Relaxed surfaces of PtNi9 (I4/mmm)

Miller indices refer to the conventional cell with roughly a = 3.5 Å, c = 17.7 Å. A slab's termination, or an adsorbate's site, needn't be the most stable one. Unless it was free, the lattice is the bulk crystal's, which may come from another functional.

A (001) slab (18 Ni and 2 Pt atoms, net moment 14.7 μB), relaxed in r2SCAN with the first 8 atoms held:
20
Lattice="3.516 0 0 0 3.516 0 0 0 30.6993" pbc="T T F"
Ni 1.758 0 12.538
Ni 0 1.758 12.538
Ni 0 0 14.229
Ni 1.758 1.758 14.212
Ni 0 0 16.487
Ni 1.758 1.758 16.47
Ni 1.758 0 18.161
Ni 0 1.758 18.161
Ni 0 0 7.135
Ni 1.758 1.758 7.145
Ni 1.758 0 8.784
Ni 0 1.758 8.784
Pt 0 0 10.67
Ni 1.758 1.758 10.669
Ni 0 0 20.03
Pt 1.758 1.758 20.03
Ni 1.758 0 21.916
Ni 0 1.758 21.916
Ni 0 0 23.555
Ni 1.758 1.758 23.564

A (118) slab (54 Ni and 6 Pt atoms, net moment 44.5 μB), relaxed in r2SCAN with the first 24 atoms held:
60
Lattice="4.9723 0 0 2.4862 13.657 0 0 0 23.9353" pbc="T T F"
Pt 2.486 10.036 10.009
Ni 4.972 10.036 10.009
Ni 3.729 12.222 10.518
Ni 6.215 12.222 10.518
Ni 2.486 3.976 10.825
Ni 4.972 3.987 10.838
Ni 2.486 0.629 10.897
Ni 4.972 0.618 10.885
Ni 1.243 6.04 11.205
Ni 3.729 6.04 11.205
Ni 2.486 8.226 11.713
Pt 4.972 8.226 11.713
Ni 3.729 10.412 12.222
Ni 6.215 10.412 12.222
Ni 2.486 2.177 12.542
Ni 4.972 2.165 12.529
Ni 2.486 12.476 12.601
Ni 4.972 12.464 12.589
Ni 1.243 4.23 12.909
Ni 3.729 4.23 12.909
Pt 2.486 6.415 13.417
Ni 4.972 6.415 13.417
Ni 3.729 8.601 13.926
Ni 6.215 8.601 13.926
Ni 2.486 7.615 7.498
Ni 4.972 7.625 7.501
Ni 2.484 2.043 7.791
Ni 4.973 2.056 7.778
Ni 3.731 9.643 7.791
Ni 6.213 9.643 7.792
Ni 2.485 11.818 8.234
Pt 4.971 11.791 8.234
Ni 1.246 4.027 8.387
Ni 3.726 4.027 8.384
Ni 1.214 0.202 8.714
Ni 3.756 0.202 8.713
Ni 2.486 5.869 9.125
Ni 4.972 5.862 9.124
Ni 3.729 7.887 9.522
Ni 6.216 7.887 9.522
Ni 1.239 2.275 9.843
Ni 3.733 2.276 9.843
Ni 1.251 0.488 13.634
Ni 3.726 0.497 13.658
Ni 2.489 10.654 14.321
Ni 4.977 10.658 14.329
Ni 1.254 2.606 14.566
Ni 3.707 2.614 14.599
Ni 3.734 12.476 15.168
Ni 6.224 12.477 15.185
Ni 2.478 4.635 15.31
Pt 4.964 4.676 15.366
Ni 3.729 6.839 15.623
Ni 6.211 6.846 15.624
Ni 2.503 0.861 15.775
Ni 4.983 0.87 15.76
Ni 2.484 8.878 15.941
Ni 4.969 8.865 15.936
Pt 1.324 2.823 16.925
Ni 3.784 2.861 16.854
